Relaxed structures from a DFT study of these cases:
- the reaction Hf(hfac)2* + Hhfac(g) → Hf(hfac)3* + H* (on O) at a top Hf atom (originally bonded to 5 O) on bare amorphous HfO2
- a top Hf atom (originally bonded to 5 O) carrying 2 hfac (the surface has 2 H on its O atoms) on bare amorphous HfO2
- a top Hf atom (originally bonded to 5 O) carrying 3 hfac (the surface has 3 H on its O atoms) on bare amorphous HfO2

They can include metastable forms and reference structures, such as a clean host or a free molecule. Learned potentials proposed many of the starting structures, and made any amorphous part.

A slab (C15F18H12Hf28O65), relaxed in r2SCAN+rVV10 with the first 49 atoms held:
138
Lattice="11.0452 0 0 -0.3012 10.8186 0 0 0 30" pbc="T T F"
H 3.936 6.808 6
O 4.147 7.473 6.655
H 0.503 1.544 7.021
H 2.618 3.776 7.005
O 1.034 0.885 7.479
O 1.971 3.436 7.627
H 6.892 8.544 7.691
O 1.544 9.102 7.87
O 9.528 8.735 8.066
Hf 3.057 7.979 8.209
H 4.377 10.627 8.22
O 2.018 6.307 8.3
O 4.565 9.685 8.312
O 6.901 8.257 8.61
Hf -0.088 9.996 8.559
O 10.165 4.413 8.75
Hf 2.333 1.742 8.914
O 4.261 1.958 8.916
Hf 1.026 4.792 8.981
H 6.879 6.044 8.958
O 9.872 0.572 9.287
O 6.962 5.309 9.578
O 7.571 2.533 9.751
Hf 8.725 8.243 9.782
O 1.72 0.124 9.932
Hf 5.617 9.168 10.042
O 1.548 3.061 10.13
Hf 8.717 4.309 10.109
O 3.958 7.954 10.117
Hf 5.618 2.347 10.356
O 9.403 6.454 10.389
O 10.53 9.066 10.431
O 5.564 0.263 10.567
Hf 8.797 1.012 10.78
O 7.66 9.826 10.836
O 0.983 5.385 10.872
O 5.046 4.194 10.951
O 6.887 7.56 10.973
O 9.74 2.813 11.216
Hf 6.206 5.764 11.69
O 1.466 8.172 11.661
Hf 0.733 10.249 11.7
Hf -0.152 6.857 11.828
Hf 0.517 3.438 11.92
O 7.726 4.499 11.956
O 4.279 2.079 12.061
O 6.846 1.814 12.203
Hf 3.387 7.977 12.179
O 5.192 9.052 12.168
O 9.975 0.201 12.259
O 1.034 1.49 12.368
O 4.163 6.137 12.379
O 10.311 5.029 12.59
O 2.83 10.189 12.58
Hf 5.149 0.299 12.665
Hf 4.005 3.949 12.738
Hf 7.362 8.712 12.744
O 9.357 8.152 12.755
O 2.049 4.158 13.208
O 6.743 6.875 13.419
Hf 7.448 3.115 13.622
O 6.677 10.452 13.57
O 5.747 4.391 13.69
O 0.477 9.906 13.723
O 0.281 6.931 13.883
Hf 10.753 1.06 13.987
O -0.049 3.13 14.134
O 3.126 8.249 14.278
O 8.776 1.686 14.355
O 4.463 0.243 14.58
O 3.826 2.965 14.576
Hf 10.413 5.214 14.595
O 8.402 4.72 14.676
Hf 10.183 8.505 14.718
Hf 2.268 10.191 14.772
H 2.963 7.507 14.871
O 7.935 8.652 14.899
O 1.562 1.226 15.101
Hf 1.909 3.239 15.059
O 6.311 2.297 15.152
Hf 7.504 6.468 15.205
Hf 7.72 10.783 15.227
O 9.693 10.462 15.352
O 9.5 6.782 15.68
Hf 5.064 3.959 15.921
O 0.937 8.901 15.916
O 0.765 4.742 15.976
O 6.141 5.633 16.307
Hf 5.18 0.951 16.352
O 3.131 4.468 16.419
F 4.816 8.346 16.624
H 1.148 8.405 16.716
O 3.112 10.634 16.731
O 6.517 10.814 16.763
O 4.95 2.609 17.34
F 8.069 3.132 17.445
H 2.598 10.576 17.541
Hf 1.712 5.052 17.791
F 9.59 9.096 17.811
F 0.517 0.564 17.928
O 3.084 6.746 17.887
O 0.39 6.754 17.92
C 5.007 8.143 17.932
O 10.509 4.189 18.059
F 6.329 8.026 18.137
O 1.558 2.936 18.173
C 4.229 6.912 18.415
C 9.47 4.717 18.483
C 10.327 6.958 18.507
C 8.291 3.743 18.619
F 4.596 9.235 18.605
C 9.322 6.067 18.822
C 10.107 8.422 18.863
F 7.16 4.354 18.99
C 0.943 0.898 19.144
C 1.165 2.402 19.247
O 3.341 4.353 19.192
F 0.242 8.964 19.168
H 8.416 6.428 19.282
F 2.116 0.248 19.365
C 4.832 6.156 19.401
F 8.574 2.799 19.526
C 4.296 4.918 19.756
H 5.756 6.491 19.842
O 1.151 5.259 19.912
F 9.277 8.594 19.893
F 0.058 0.474 20.047
C 0.913 2.971 20.49
F 5.207 2.893 20.598
C 0.934 4.34 20.738
C 4.873 4.134 20.944
H 0.634 2.313 21.297
F 5.942 4.729 21.49
F 3.921 4.056 21.897
C 0.578 4.845 22.143
F 10.38 5.361 22.122
F 1.418 5.809 22.522
F 0.606 3.876 23.063

A slab (C15F18H12Hf28O65), relaxed in r2SCAN+rVV10 with the first 49 atoms held:
138
Lattice="11.0452 0 0 -0.3012 10.8186 0 0 0 30" pbc="T T F"
H 3.936 6.808 6
O 4.147 7.473 6.655
H 0.503 1.544 7.021
H 2.618 3.776 7.005
O 1.034 0.885 7.479
O 1.971 3.436 7.627
H 6.892 8.544 7.691
O 1.544 9.102 7.87
O 9.528 8.735 8.066
Hf 3.057 7.979 8.209
H 4.377 10.627 8.22
O 2.018 6.307 8.3
O 4.565 9.685 8.312
O 6.901 8.257 8.61
Hf -0.088 9.996 8.559
O 10.165 4.413 8.75
Hf 2.333 1.742 8.914
O 4.261 1.958 8.916
Hf 1.026 4.792 8.981
H 6.879 6.044 8.958
O 9.872 0.572 9.287
O 6.962 5.309 9.578
O 7.571 2.533 9.751
Hf 8.725 8.243 9.782
O 1.72 0.124 9.932
Hf 5.617 9.168 10.042
O 1.548 3.061 10.13
Hf 8.717 4.309 10.109
O 3.958 7.954 10.117
Hf 5.618 2.347 10.356
O 9.403 6.454 10.389
O 10.53 9.066 10.431
O 5.564 0.263 10.567
Hf 8.797 1.012 10.78
O 7.66 9.826 10.836
O 0.983 5.385 10.872
O 5.046 4.194 10.951
O 6.887 7.56 10.973
O 9.74 2.813 11.216
Hf 6.206 5.764 11.69
O 1.466 8.172 11.661
Hf 0.733 10.249 11.7
Hf -0.152 6.857 11.828
Hf 0.517 3.438 11.92
O 7.726 4.499 11.956
O 4.279 2.079 12.061
O 6.846 1.814 12.203
Hf 3.387 7.977 12.179
O 5.192 9.052 12.168
O 9.976 0.204 12.258
O 1.035 1.492 12.373
O 4.162 6.137 12.379
O 10.313 5.029 12.593
O 2.83 10.189 12.575
Hf 5.155 0.3 12.661
Hf 4.003 3.951 12.738
Hf 7.364 8.709 12.744
O 9.359 8.152 12.756
O 2.045 4.163 13.215
O 6.745 6.872 13.421
Hf 7.442 3.116 13.625
O 6.68 10.45 13.568
O 5.746 4.389 13.685
O 0.474 9.908 13.72
O 0.284 6.929 13.885
Hf 10.752 1.062 13.99
O -0.051 3.132 14.141
O 3.121 8.248 14.271
O 8.773 1.684 14.355
O 4.462 0.258 14.568
O 3.821 2.98 14.581
Hf 10.416 5.213 14.601
O 8.406 4.717 14.678
Hf 10.186 8.503 14.72
Hf 2.271 10.191 14.756
H 2.934 7.514 14.865
O 7.937 8.649 14.9
O 1.559 1.229 15.112
Hf 1.904 3.24 15.068
O 6.305 2.298 15.157
Hf 7.502 6.46 15.207
Hf 7.723 10.777 15.226
O 9.696 10.461 15.355
O 9.499 6.781 15.682
Hf 5.049 3.945 15.943
O 0.948 8.894 15.901
O 0.751 4.734 16.008
O 6.137 5.616 16.302
Hf 5.183 0.937 16.351
O 3.108 4.412 16.479
F 4.762 8.309 16.563
H 1.139 8.423 16.722
O 3.127 10.6 16.697
O 6.516 10.796 16.758
O 4.96 2.587 17.354
F 8.187 2.948 17.414
H 2.602 10.533 17.497
F 9.794 9.1 17.778
Hf 1.678 5.004 17.85
O 3.051 6.716 17.901
C 4.98 8.113 17.867
O 0.347 6.749 18.003
F 6.307 8.003 18.043
O 10.569 4.099 18.102
O 1.631 2.869 18.307
F 1.087 0.257 18.375
C 4.218 6.884 18.379
C 9.494 4.596 18.476
C 10.24 6.891 18.518
F 4.581 9.204 18.547
C 8.346 3.582 18.588
C 9.269 5.942 18.78
F 7.181 4.156 18.909
C 9.904 8.337 18.887
H 8.319 6.254 19.18
O 3.32 4.382 19.272
C 4.865 6.141 19.349
F 2.951 0.567 19.438
C 1.408 2.346 19.433
C 1.626 0.834 19.462
F 8.63 2.662 19.518
F 8.761 8.458 19.566
F -0.158 8.838 19.638
H 5.808 6.479 19.743
C 4.315 4.934 19.773
O 1.077 5.212 19.96
F 1.121 0.255 20.547
C 1.044 2.937 20.639
F 5.149 2.908 20.686
C 0.902 4.31 20.815
C 4.91 4.185 20.975
F 6.04 4.742 21.425
H 0.877 2.296 21.488
F 4.009 4.22 21.978
F 10.283 5.386 22.076
C 0.466 4.849 22.185
F 1.3 5.807 22.596
F 0.418 3.901 23.126

A slab (C15F18H12Hf28O65), relaxed in r2SCAN+rVV10 with the first 49 atoms held:
138
Lattice="11.0452 0 0 -0.3012 10.8186 0 0 0 30" pbc="T T F"
H 3.936 6.808 6
O 4.147 7.473 6.655
H 0.503 1.544 7.021
H 2.618 3.776 7.005
O 1.034 0.885 7.479
O 1.971 3.436 7.627
H 6.892 8.544 7.691
O 1.544 9.102 7.87
O 9.528 8.735 8.066
Hf 3.057 7.979 8.209
H 4.377 10.627 8.22
O 2.018 6.307 8.3
O 4.565 9.685 8.312
O 6.901 8.257 8.61
Hf -0.088 9.996 8.559
O 10.165 4.413 8.75
Hf 2.333 1.742 8.914
O 4.261 1.958 8.916
Hf 1.026 4.792 8.981
H 6.879 6.044 8.958
O 9.872 0.572 9.287
O 6.962 5.309 9.578
O 7.571 2.533 9.751
Hf 8.725 8.243 9.782
O 1.72 0.124 9.932
Hf 5.617 9.168 10.042
O 1.548 3.061 10.13
Hf 8.717 4.309 10.109
O 3.958 7.954 10.117
Hf 5.618 2.347 10.356
O 9.403 6.454 10.389
O 10.53 9.066 10.431
O 5.564 0.263 10.567
Hf 8.797 1.012 10.78
O 7.66 9.826 10.836
O 0.983 5.385 10.872
O 5.046 4.194 10.951
O 6.887 7.56 10.973
O 9.74 2.813 11.216
Hf 6.206 5.764 11.69
O 1.466 8.172 11.661
Hf 0.733 10.249 11.7
Hf -0.152 6.857 11.828
Hf 0.517 3.438 11.92
O 7.726 4.499 11.956
O 4.279 2.079 12.061
O 6.846 1.814 12.203
Hf 3.387 7.977 12.179
O 5.192 9.052 12.168
O 9.985 0.208 12.258
O 1.036 1.498 12.376
O 4.165 6.132 12.378
O 10.346 5.024 12.641
O 2.834 10.186 12.579
Hf 5.149 0.3 12.662
Hf 4.013 3.945 12.737
O 9.349 8.156 12.733
Hf 7.355 8.721 12.741
O 2.067 4.128 13.199
O 6.71 6.891 13.413
Hf 7.479 3.119 13.601
O 6.674 10.471 13.557
O 5.759 4.368 13.703
O 0.481 9.914 13.72
O 0.262 6.942 13.895
Hf 10.778 1.069 13.999
O -0.014 3.135 14.209
O 8.808 1.708 14.323
O 3.089 8.217 14.279
O 4.469 0.219 14.583
O 3.852 2.947 14.569
O 8.369 4.764 14.599
Hf 10.408 5.207 14.677
Hf 10.163 8.514 14.692
H 2.755 7.471 14.789
Hf 2.27 10.176 14.77
O 7.928 8.683 14.868
O 1.604 1.22 15.108
Hf 1.95 3.245 15.066
Hf 8.024 0.002 15.208
O 6.372 2.244 15.167
Hf 7.493 6.478 15.187
O 9.688 10.476 15.351
O 9.466 6.819 15.667
Hf 5.153 3.898 15.888
O 0.97 4.899 15.885
O 0.914 8.92 15.912
O 6.184 5.586 16.315
Hf 5.189 0.882 16.361
O 3.271 4.488 16.422
F 5.05 8.301 16.593
H 1.089 8.431 16.724
O 3.148 10.529 16.744
O 6.55 10.788 16.771
O 9.718 4.207 16.862
O 4.912 2.539 17.312
H 2.611 10.495 17.541
F 0.291 0.711 17.627
Hf 1.89 5.205 17.676
O 0.348 6.706 17.721
O 3.243 6.816 17.9
C 5.242 8.069 17.897
O 1.221 3.164 17.972
C 9.274 4.553 17.959
F 9.621 9.007 17.985
F 6.561 7.929 18.101
F 8.796 2.25 18.312
C 4.439 6.843 18.345
C 10.294 6.791 18.365
F 7.15 3.648 18.506
C 9.347 5.82 18.597
F 4.834 9.144 18.591
C 8.465 3.476 18.722
C 0.671 1.028 18.853
C 0.872 2.538 19.02
C 10.059 8.181 18.961
F 1.855 0.402 19.101
O 3.305 4.351 19.158
C 5.034 5.956 19.219
H 8.629 6.016 19.382
F 0.158 8.688 19.435
C 4.38 4.786 19.617
H 6.026 6.164 19.583
F 10.825 0.549 19.723
O 1.07 5.309 19.727
F 9.155 8.197 19.942
F 8.663 3.538 20.05
C 0.656 3.052 20.288
F 5.097 2.662 20.407
C 0.753 4.418 20.548
C 4.96 3.937 20.759
H 0.334 2.388 21.072
F 6.144 4.393 21.186
F 4.101 3.991 21.796
F 10.439 5.831 21.846
C 0.405 4.956 21.942
F 1.46 5.595 22.458
F 0.042 3.99 22.79

A slab (C15F18H12Hf28O65), relaxed in r2SCAN+rVV10 with the first 49 atoms held:
138
Lattice="11.0452 0 0 -0.3012 10.8186 0 0 0 30" pbc="T T F"
H 3.936 6.808 6
O 4.147 7.473 6.655
H 0.503 1.544 7.021
H 2.618 3.776 7.005
O 1.034 0.885 7.479
O 1.971 3.436 7.627
H 6.892 8.544 7.691
O 1.544 9.102 7.87
O 9.528 8.735 8.066
Hf 3.057 7.979 8.209
H 4.377 10.627 8.22
O 2.018 6.307 8.3
O 4.565 9.685 8.312
O 6.901 8.257 8.61
Hf -0.088 9.996 8.559
O 10.165 4.413 8.75
Hf 2.333 1.742 8.914
O 4.261 1.958 8.916
Hf 1.026 4.792 8.981
H 6.879 6.044 8.958
O 9.872 0.572 9.287
O 6.962 5.309 9.578
O 7.571 2.533 9.751
Hf 8.725 8.243 9.782
O 1.72 0.124 9.932
Hf 5.617 9.168 10.042
O 1.548 3.061 10.13
Hf 8.717 4.309 10.109
O 3.958 7.954 10.117
Hf 5.618 2.347 10.356
O 9.403 6.454 10.389
O 10.53 9.066 10.431
O 5.564 0.263 10.567
Hf 8.797 1.012 10.78
O 7.66 9.826 10.836
O 0.983 5.385 10.872
O 5.046 4.194 10.951
O 6.887 7.56 10.973
O 9.74 2.813 11.216
Hf 6.206 5.764 11.69
O 1.466 8.172 11.661
Hf 0.733 10.249 11.7
Hf -0.152 6.857 11.828
Hf 0.517 3.438 11.92
O 7.726 4.499 11.956
O 4.279 2.079 12.061
O 6.846 1.814 12.203
Hf 3.387 7.977 12.179
O 5.192 9.052 12.168
O 9.962 0.197 12.274
O 1.03 1.484 12.381
O 4.136 6.14 12.373
Hf 5.156 0.3 12.646
O 10.303 5.025 12.578
O 2.826 10.182 12.576
O 9.366 8.147 12.748
Hf 7.362 8.721 12.74
Hf 4.009 3.967 12.752
O 2.028 4.164 13.231
O 6.731 6.899 13.419
O 5.773 4.423 13.566
O 6.65 10.447 13.606
Hf 7.385 3.139 13.651
O 0.481 9.909 13.721
O 0.295 6.91 13.886
Hf 10.736 1.063 13.991
O -0.067 3.124 14.124
O 3.167 8.266 14.291
O 8.744 1.671 14.371
O 4.416 0.342 14.537
Hf 10.39 5.195 14.578
O 3.841 3.138 14.668
O 8.398 4.715 14.668
Hf 10.194 8.497 14.702
Hf 2.274 10.189 14.747
H 2.982 7.53 14.883
O 7.964 8.653 14.88
O 1.576 1.243 15.136
Hf 1.879 3.252 15.073
Hf 7.486 6.462 15.195
Hf 7.753 10.754 15.241
O 6.267 2.434 15.291
O 9.726 10.452 15.368
O 9.502 6.774 15.651
O 0.943 8.883 15.896
O 0.573 4.623 16.107
Hf 4.944 3.945 16.241
O 6.122 5.601 16.237
Hf 5.193 0.899 16.315
O 2.946 4.398 16.554
O 3.212 10.435 16.693
H 1.132 8.505 16.76
O 6.538 10.777 16.759
F 9.431 1.793 17.416
O 4.715 2.391 17.421
H 2.685 10.455 17.496
F 7.723 7.533 17.707
F 9.568 8.692 17.724
Hf 1.553 4.997 17.885
F 7.615 2.822 18.003
O 2.762 6.702 18.031
C 9.764 6.346 18.149
O -0.041 6.5 18.072
C 9.049 5.142 18.221
H 7.97 5.161 18.168
C 8.892 2.627 18.333
C 8.955 7.648 18.283
C 9.702 3.929 18.361
O -0.105 3.744 18.523
O 5.007 4.809 18.46
F 1.737 8.95 18.806
O 2.406 3.386 18.938
C 3.356 7.225 19.036
F 2.32 0.781 19.255
F 8.936 2.011 19.517
C 5.099 5.521 19.455
C 2.784 8.553 19.549
F 3.721 9.516 19.502
F 8.759 7.925 19.571
C 4.419 6.733 19.745
O 1.419 5.606 20.047
C 2.351 2.95 20.122
F 4.177 1.458 20.167
C 2.848 1.51 20.253
F 6.651 3.907 20.291
C 6.064 5.062 20.579
H 4.735 7.285 20.621
F 7.025 5.984 20.786
F 2.37 8.461 20.816
C 1.508 4.961 21.116
C 1.926 3.634 21.247
F 2.482 0.944 21.409
F 5.39 4.914 21.734
H 1.941 3.157 22.213
F 0.24 6.673 22.152
C 1.173 5.755 22.389
F 2.281 6.378 22.826
F 0.74 4.954 23.372

A slab (C15F18H12Hf28O65), relaxed in r2SCAN+rVV10 with the first 49 atoms held:
138
Lattice="11.0452 0 0 -0.3012 10.8186 0 0 0 30" pbc="T T F"
H 3.936 6.808 6
O 4.147 7.473 6.655
H 0.503 1.544 7.021
H 2.618 3.776 7.005
O 1.034 0.885 7.479
O 1.971 3.436 7.627
H 6.892 8.544 7.691
O 1.544 9.102 7.87
O 9.528 8.735 8.066
Hf 3.057 7.979 8.209
H 4.377 10.627 8.22
O 2.018 6.307 8.3
O 4.565 9.685 8.312
O 6.901 8.257 8.61
Hf -0.088 9.996 8.559
O 10.165 4.413 8.75
Hf 2.333 1.742 8.914
O 4.261 1.958 8.916
Hf 1.026 4.792 8.981
H 6.879 6.044 8.958
O 9.872 0.572 9.287
O 6.962 5.309 9.578
O 7.571 2.533 9.751
Hf 8.725 8.243 9.782
O 1.72 0.124 9.932
Hf 5.617 9.168 10.042
O 1.548 3.061 10.13
Hf 8.717 4.309 10.109
O 3.958 7.954 10.117
Hf 5.618 2.347 10.356
O 9.403 6.454 10.389
O 10.53 9.066 10.431
O 5.564 0.263 10.567
Hf 8.797 1.012 10.78
O 7.66 9.826 10.836
O 0.983 5.385 10.872
O 5.046 4.194 10.951
O 6.887 7.56 10.973
O 9.74 2.813 11.216
Hf 6.206 5.764 11.69
O 1.466 8.172 11.661
Hf 0.733 10.249 11.7
Hf -0.152 6.857 11.828
Hf 0.517 3.438 11.92
O 7.726 4.499 11.956
O 4.279 2.079 12.061
O 6.846 1.814 12.203
Hf 3.387 7.977 12.179
O 5.192 9.052 12.168
O 9.974 0.195 12.257
O 1.024 1.489 12.353
O 4.155 6.135 12.373
O 10.309 5.02 12.589
O 2.839 10.188 12.58
Hf 5.164 0.3 12.65
Hf 7.365 8.708 12.739
Hf 3.975 3.94 12.751
O 9.363 8.149 12.753
O 2.027 4.145 13.237
O 6.752 6.874 13.423
Hf 7.452 3.134 13.62
O 6.683 10.453 13.561
O 5.723 4.404 13.693
O 0.492 9.898 13.707
O 0.297 6.925 13.874
Hf 10.765 1.062 13.976
O -0.04 3.124 14.184
O 8.773 1.692 14.342
O 3.199 8.256 14.285
O 4.486 0.292 14.557
O 3.793 2.972 14.625
Hf 10.417 5.214 14.595
O 8.406 4.735 14.674
Hf 10.21 8.51 14.7
Hf 2.304 10.193 14.739
H 3.087 7.516 14.893
O 7.946 8.661 14.892
O 1.587 1.196 15.056
O 6.325 2.382 15.172
Hf 1.879 3.225 15.159
Hf 7.529 6.502 15.217
Hf 7.733 10.785 15.208
O 9.704 10.464 15.319
O 9.527 6.791 15.667
Hf 5.041 4.084 15.888
O 0.982 8.906 15.874
O 0.664 4.754 16.081
Hf 5.199 1.043 16.303
O 3.152 4.746 16.288
O 6.177 5.682 16.325
O 6.826 0.076 16.736
H 1.133 8.448 16.707
O 3.192 10.62 16.698
F 5.04 8.374 17.122
O 4.9 2.708 17.315
O 1.732 2.793 17.411
H 2.707 10.467 17.512
F 10.973 0.881 17.579
F 9.882 8.969 17.564
Hf 1.763 5.131 17.762
O 2.981 6.924 17.817
F 8.074 7.801 17.821
O 0.239 6.757 17.879
C 9.31 8.032 18.323
C 1.877 1.97 18.386
C 10.132 6.735 18.385
C 4.783 8.362 18.423
C 0.84 0.846 18.534
F 1.129 10.429 18.523
O 0.142 4.075 18.835
C 3.516 7.566 18.767
F 4.692 9.638 18.865
O 3.363 4.32 18.98
C 9.496 5.713 19.082
F 5.819 7.803 19.065
C 2.857 2.044 19.335
C 10.096 4.482 19.303
C 3.694 3.184 19.372
F 8.894 2.457 19.481
H 8.52 5.906 19.502
F 9.149 8.543 19.547
F 0.228 0.933 19.717
F 5.868 4.042 19.725
O 1.553 5.864 19.921
H 3.008 1.238 20.041
F 5.587 1.914 20.066
C 5.015 3.119 20.149
C 3.137 7.603 20.098
C 9.378 3.473 20.212
C 2.123 6.766 20.566
H 3.65 8.264 20.778
F 8.358 4.025 20.878
F 10.233 2.98 21.112
F 4.752 3.357 21.451
C 1.602 6.932 22
F 0.336 7.38 21.955
F 1.606 5.763 22.644
F 2.323 7.807 22.712
